Relaxed surfaces of VLi2Mg3Mo6N12 (P-31m)

Miller indices refer to the conventional cell with roughly a = 5.0 Å, c = 10.4 Å. A slab's termination, or an adsorbate's site, needn't be the most stable one. Unless it was free, the lattice is the bulk crystal's, which may come from another functional.

A (0001) slab (2 Li, 3 Mg, 6 Mo, 12 N and 1 V atoms, net moment 3.8 μB), relaxed in r2SCAN with the first 12 atoms held:
24
Lattice="5.0079 0 0 2.504 4.3405 0 0 0 23.6835" pbc="T T F"
Mo 3.277 0 9.834
Mo 5.792 1.456 9.82
Mo 3.288 2.884 9.82
N 1.61 0 11.12
N 4.121 1.445 11.124
N 6.625 2.895 11.124
Mg 4.953 0 12.467
Mg 2.449 1.447 12.467
Mg 4.953 2.894 12.467
N 3.288 0 13.814
N 5.786 1.445 13.81
N 3.282 2.895 13.81
Li 2.43 1.444 7.37
Li 4.934 2.896 7.37
V 4.908 0 7.52
N 1.593 0 8.516
N 4.119 1.459 8.519
N 6.623 2.881 8.519
Mo 1.628 0 15.163
Mo 4.132 1.447 15.162
Mo 6.636 2.894 15.162
N 3.364 0 16.244
N 0.86 1.447 16.243
N 3.364 2.893 16.243

A (11-20) slab (10 Li, 15 Mg, 30 Mo, 60 N and 5 V atoms, net moment 5.5 μB), relaxed in r2SCAN:
120
Lattice="8.6758 0 0 -0.0948 10.3543 0 0 0 27.9349" pbc="T T F"
Mo 8.648 2.551 7.445
Mo 2.867 2.541 7.453
Mo 5.756 2.543 7.453
N 4.315 1.338 8.145
N 1.418 3.846 8.128
N 7.199 3.848 8.128
N 4.307 3.862 8.105
N 1.369 1.283 8.176
N 7.26 1.286 8.175
Li 2.922 0.005 8.945
Li 5.755 0.008 8.941
Mg -0.039 5.236 8.931
Mg 2.851 5.237 8.929
Mg 5.746 5.235 8.929
V -0.086 10.299 9.278
Mo 4.311 2.569 9.84
Mo 7.189 2.559 9.849
N 1.396 6.533 9.762
N 4.29 6.542 9.77
N 7.183 6.533 9.764
N 1.288 9.157 9.752
N 7.238 9.156 9.756
Mo 1.435 2.56 9.85
N 4.269 9.15 9.883
Mo 2.827 7.841 10.529
Mo 5.731 7.836 10.532
N 8.655 1.312 10.648
Mo -0.058 7.839 10.565
N 2.916 1.307 10.71
N 5.72 1.303 10.705
N -0.03 3.844 10.652
N 2.863 3.853 10.657
N 5.753 3.852 10.656
Mg 1.406 5.218 11.443
Mg 4.298 5.223 11.445
Mg 7.189 5.218 11.444
V 4.246 10.329 11.42
Li 1.492 0.033 11.541
Li 7.201 0.042 11.544
N 2.866 9.108 12.216
N 5.686 9.101 12.21
Mo 8.647 2.576 12.342
N -0.052 6.561 12.269
N 2.842 6.565 12.251
N 5.734 6.566 12.254
N -0.054 9.093 12.3
Mo 2.863 2.583 12.351
Mo 5.758 2.582 12.352
N 4.315 1.333 13.146
Mo 1.399 7.848 13.08
Mo 4.284 7.856 13.092
Mo 7.169 7.86 13.078
N 1.391 1.313 13.208
N 7.239 1.329 13.215
N 1.413 3.881 13.163
N 4.307 3.89 13.161
N 7.199 3.887 13.162
Li 2.93 0.05 13.975
V 0.007 0.053 13.967
Li 5.76 0.056 13.96
Mg -0.04 5.23 13.967
Mg 2.851 5.229 13.967
Mg 5.744 5.232 13.968
N 1.356 9.131 14.72
N 7.204 9.147 14.727
Mo 4.311 2.604 14.843
N 1.395 6.574 14.773
N 4.288 6.571 14.774
N 7.182 6.579 14.772
N 4.28 9.128 14.789
Mo 1.426 2.6 14.857
Mo 7.196 2.613 14.855
N 8.649 1.367 15.635
Mo -0.052 7.885 15.593
Mo 2.837 7.879 15.583
Mo 5.732 7.877 15.584
N 2.909 1.359 15.725
N 5.729 1.352 15.719
N -0.029 3.9 15.665
N 2.861 3.894 15.681
N 5.753 3.895 15.684
Li 1.489 0.064 16.391
Li 7.198 0.073 16.394
V 4.349 0.131 16.515
Mg 1.406 5.242 16.491
Mg 4.297 5.237 16.49
Mg 7.189 5.242 16.492
N 2.875 9.158 17.23
N 5.679 9.153 17.225
N -0.051 6.617 17.283
N 2.842 6.608 17.279
N 5.732 6.607 17.278
N -0.06 9.148 17.287
Mo -0.023 2.622 17.369
Mo 2.864 2.625 17.403
Mo 5.768 2.619 17.406
N 4.326 1.311 18.052
Mo 1.406 7.901 18.086
Mo 4.284 7.892 18.095
Mo 7.16 7.901 18.085
N 1.357 1.304 18.179
N 7.307 1.303 18.183
N 1.412 3.927 18.171
N 4.305 3.918 18.165
N 7.199 3.927 18.173
V 0.005 0.161 18.657
Li 2.934 0.098 18.994
Li 5.768 0.101 18.99
Mg -0.042 5.224 19.004
Mg 2.849 5.225 19.006
Mg 5.744 5.224 19.006
N 1.396 6.612 19.807
N 4.287 6.599 19.83
N 7.177 6.614 19.807
N 4.28 9.122 19.79
N 1.335 9.174 19.76
N 7.226 9.177 19.759
Mo -0.053 7.91 20.49
Mo 2.839 7.917 20.482
Mo 5.728 7.92 20.482

A (11-23) slab (12 Li, 18 Mg, 36 Mo, 72 N and 6 V atoms, net moment 5 μB), relaxed in r2SCAN with the first 54 atoms held:
144
Lattice="8.6758 0 0 4.2483 12.827 0 0 0 26.7081" pbc="T T F"
N 1.367 3.502 11.335
N 4.292 3.477 11.262
N 7.231 3.525 11.328
Mo 10.087 11.741 11.489
Mo 4.298 11.761 11.492
Mo 7.18 11.751 11.479
N 5.74 10.209 11.579
N 8.633 10.21 11.581
N 11.53 10.211 11.575
Mg 4.296 8.632 11.698
Mg 7.188 8.632 11.698
Mg 10.08 8.632 11.698
N 2.852 7.055 11.816
N 5.738 7.053 11.821
N 8.634 7.053 11.815
Mo 4.294 5.503 11.904
Mo 7.181 5.522 11.907
Mo 10.087 5.512 11.917
N 2.976 0.934 12.061
N 5.788 0.911 12.067
N 8.727 0.96 12.134
Li 2.9 2.962 12.715
Li 5.783 2.954 12.703
V 8.679 2.958 12.709
N 8.631 4.956 13.284
N 2.895 5.004 13.351
N 5.707 4.981 13.357
Mo 1.502 0.393 13.512
Mo 4.389 0.413 13.514
Mo 7.272 0.403 13.501
N 4.297 11.689 13.604
N 7.194 11.69 13.598
N 10.079 11.688 13.602
Mg 5.743 10.111 13.72
Mg 8.635 10.111 13.72
Mg 11.527 10.111 13.72
N 4.298 8.532 13.837
N 7.191 8.534 13.839
N 10.077 8.531 13.843
Mo 2.845 7.001 13.929
Mo 5.751 6.991 13.939
Mo 8.633 6.982 13.926
N 1.452 2.39 14.09
N 7.316 2.413 14.083
N 4.391 2.439 14.156
V 4.343 4.437 14.731
Li 7.239 4.441 14.737
Li 10.123 4.432 14.726
N 4.295 6.435 15.307
N 7.235 6.483 15.373
N 10.046 6.46 15.38
Mo 2.935 1.882 15.524
Mo 5.842 1.872 15.534
Mo 8.729 1.892 15.537
N 8.627 0.997 7.267
N 8.632 7.234 7.447
N 2.856 7.243 7.464
N 5.733 7.242 7.464
Mg 7.178 5.64 7.568
Mg 10.088 5.643 7.567
Mg 4.296 5.65 7.564
Mo 7.165 8.71 7.611
Mo 10.096 8.709 7.611
Mo 4.295 8.768 7.595
N 2.832 4.014 7.719
N 5.764 4.008 7.728
N 8.634 4.022 7.772
Mo 4.299 2.577 7.941
Mo 1.323 2.49 7.969
Mo 7.299 2.479 7.976
N 7.182 10.626 8.024
N 10.076 10.624 8.023
N 4.291 10.826 8.026
V 4.27 12.648 8.641
Li 7.203 12.616 8.599
Li 10.019 12.612 8.594
N 2.889 1.994 9.27
N 5.741 1.975 9.278
N 8.657 2.06 9.436
Mo 8.631 10.245 9.457
Mo 5.747 10.255 9.466
Mo 11.513 10.254 9.465
N 4.293 8.706 9.584
N 7.183 8.673 9.597
N 10.078 8.672 9.597
Mg 2.856 7.101 9.666
Mg 5.732 7.101 9.666
Mg 8.633 7.099 9.668
N 4.297 5.545 9.768
N 7.183 5.562 9.779
N 10.084 5.56 9.784
Mo 2.836 4.034 9.874
Mo 5.76 4.025 9.882
Mo 8.635 4.047 9.905
N 5.678 12.261 9.992
N 11.573 12.26 9.993
N 8.634 12.296 10.077
V 4.348 1.481 10.612
Li 1.459 1.463 10.712
Li 7.239 1.462 10.725
N 1.491 0.365 15.642
N 4.399 0.362 15.649
N 7.282 0.355 15.655
Mg 4.308 11.603 15.797
Mg 7.186 11.605 15.775
Mg 10.082 11.588 15.825
Mo 4.306 8.47 15.911
N 5.752 10 15.882
N 8.637 9.993 15.88
N 11.532 10.008 15.878
Mo 7.202 8.447 15.958
Mo 10.086 8.444 15.96
N 2.946 3.907 16.06
N 5.784 3.889 16.087
N 8.675 3.956 16.127
Li 2.82 5.853 16.722
Li 5.817 5.869 16.755
V 8.58 5.729 16.935
N 2.871 7.911 17.341
N 5.733 7.926 17.349
N 8.661 7.86 17.351
Mo 7.191 3.393 17.47
Mo 1.536 3.461 17.453
Mo 4.371 3.524 17.484
N 5.791 1.935 17.718
N 8.697 1.938 17.739
N 2.956 1.969 17.726
Mg 1.493 0.3 17.847
N 7.171 11.547 17.849
Mg 4.374 0.273 17.881
Mg 7.284 0.259 17.907
N 4.312 11.491 17.932
Mo 5.759 9.968 18.044
Mo 8.555 9.955 17.992
Mo 11.581 9.958 17.976
N 10.004 5.199 18.098
N 7.339 5.281 18.075
N 10.101 11.436 18.069
N 4.329 5.529 18.277
V 4.309 7.342 18.358
Li 10.099 7.139 18.585
Li 7.264 7.413 18.742
N 4.238 9.087 19.236
N 7.312 9.394 19.229

A (10-13) slab (8 Li, 12 Mg, 24 Mo, 48 N and 4 V atoms, net moment 1.8 μB), relaxed in r2SCAN with the first 36 atoms held:
96
Lattice="5.0079 0 0 2.3945 16.6363 0 0 0 25.2342" pbc="T T F"
Mo 5.672 11.425 10.632
N 6.515 13.359 10.742
Mg 2.34 15.329 10.892
N 0.784 0.663 11.046
Mo 1.61 2.612 11.157
N 0.754 4.556 11.217
V 4.898 6.444 11.342
N 4.035 8.332 11.468
Mo 3.179 10.276 11.527
N 4.005 12.225 11.638
Mg 4.844 14.196 11.792
N 5.676 16.166 11.942
Mo 4.125 1.464 12.053
N 3.258 3.35 12.176
Li 2.394 5.305 12.248
N 1.465 7.223 12.321
Mo 5.683 9.158 12.416
N 6.515 11.096 12.541
Mg 2.34 13.064 12.693
N 3.172 15.031 12.844
Mo 1.61 0.333 12.97
N 0.82 2.268 13.065
Li 4.898 4.186 13.138
N 4.035 6.141 13.21
Mo 3.168 8.027 13.333
N 4.011 9.962 13.444
Mg 4.844 11.931 13.593
N 5.682 13.902 13.747
N 3.258 1.159 13.918
Mo 6.509 15.851 13.859
V 2.394 3.047 14.044
N 1.531 4.935 14.169
Mo 5.683 6.879 14.229
N 1.501 8.828 14.34
Mg 2.34 10.799 14.494
N 3.172 12.768 14.644
Mg 4.835 3.64 7.231
N 5.637 5.46 7.455
N 5.999 9.132 7.644
Li 5.011 11.083 7.728
Mo 1.467 7.256 7.847
N 4.089 13.138 7.838
N 1.573 0.126 7.981
Mg 2.356 2.133 8.159
Mo 3.327 15.023 8.157
N 3.192 4.119 8.323
Mo 3.976 6.088 8.569
N 3.153 7.967 8.592
V 2.284 9.689 8.76
N 6.556 11.748 8.752
Mo 5.723 13.658 8.89
N 6.575 15.526 8.871
Mg 4.959 0.958 9.053
N 0.726 2.954 9.172
Mo 1.559 4.883 9.352
Li 4.789 8.767 9.516
N 5.693 6.82 9.578
N 3.967 10.636 9.585
Mo 3.181 12.573 9.696
N 4.057 14.549 9.912
Mg 4.903 16.488 9.963
N 3.28 1.79 10.093
Mo 4.083 3.722 10.246
N 3.259 5.627 10.393
N 1.528 9.532 10.508
Li 2.388 7.549 10.554
Mo 4.017 14.708 14.779
Li 4.903 1.969 14.85
N 3.15 16.612 14.877
N 4.042 3.86 15.01
Mo 3.212 5.77 15.146
N 4.016 7.699 15.306
Mg 4.781 9.617 15.432
N 5.626 11.565 15.479
Mo 6.507 13.549 15.692
N 1.639 2.691 15.805
N 5.725 15.491 15.8
Li 2.52 0.747 15.887
Mo 0.744 4.623 16.035
N 1.556 6.552 16.139
Mg 2.32 8.502 16.292
N 3.108 10.592 16.519
Mo 3.96 12.459 16.503
N 3.125 14.383 16.646
V 2.415 16.497 16.622
N 4.159 1.534 16.803
Mo 3.319 3.469 16.847
N 4.102 5.371 17.022
Mg 4.996 7.233 17.233
Mo 6.351 11.08 17.231
N 5.729 9.322 17.437
Mo 0.843 2.289 17.585
N 5.604 12.961 17.556
Li 4.686 15.064 17.649
N 1.323 0.366 17.709
N 1.661 3.982 17.895
